Relaxed structures: CuSiAsS

In CuSiAsS, every As atom was replaced by P or Sb. Each began in the structure of CuSiAsS, and the atoms and the lattice relaxed within its symmetry.

CuSiAsS (R3m), relaxed in LDA (ABINIT):
{"group": "R3m", "cell": {"a": 3.725, "c": 18.148}, "sites": [["As", "3a", 0, 0, 0.1271], ["Cu", "3a", 0, 0, 0.9974], ["S", "3a", 0, 0, 0.6327], ["Si", "3a", 0, 0, 0.5168]]}

CuSiPS (R3m), relaxed in LDA (ABINIT):
{"group": "R3m", "cell": {"a": 3.633, "c": 17.804}, "sites": [["Cu", "3a", 0, 0, 0.0037], ["P", "3a", 0, 0, 0.1272], ["S", "3a", 0, 0, 0.6305], ["Si", "3a", 0, 0, 0.5128]]}

CuSiSbS (R3m), relaxed in PBEsol (Quantum ESPRESSO):
{"group": "R3m", "cell": {"a": 3.921, "c": 19.142}, "sites": [["Cu", "3a", 0, 0, 0.0089], ["S", "3a", 0, 0, 0.3659], ["Sb", "3a", 0, 0, 0.8737], ["Si", "3a", 0, 0, 0.4774]]}

CuSiSbS (R3m), relaxed in LDA (ABINIT):
{"group": "R3m", "cell": {"a": 3.884, "c": 18.978}, "sites": [["Cu", "3a", 0, 0, 0.0087], ["S", "3a", 0, 0, 0.3656], ["Sb", "3a", 0, 0, 0.8741], ["Si", "3a", 0, 0, 0.4775]]}

CuSiPS (R3m), held on the lattice of CuSiAsS, relaxed in LDA (ABINIT):
{"group": "R3m", "cell": {"a": 3.725, "c": 18.149}, "sites": [["Cu", "3a", 0, 0, 0.9962], ["P", "3a", 0, 0, 0.8725], ["S", "3a", 0, 0, 0.3701], ["Si", "3a", 0, 0, 0.487]]}
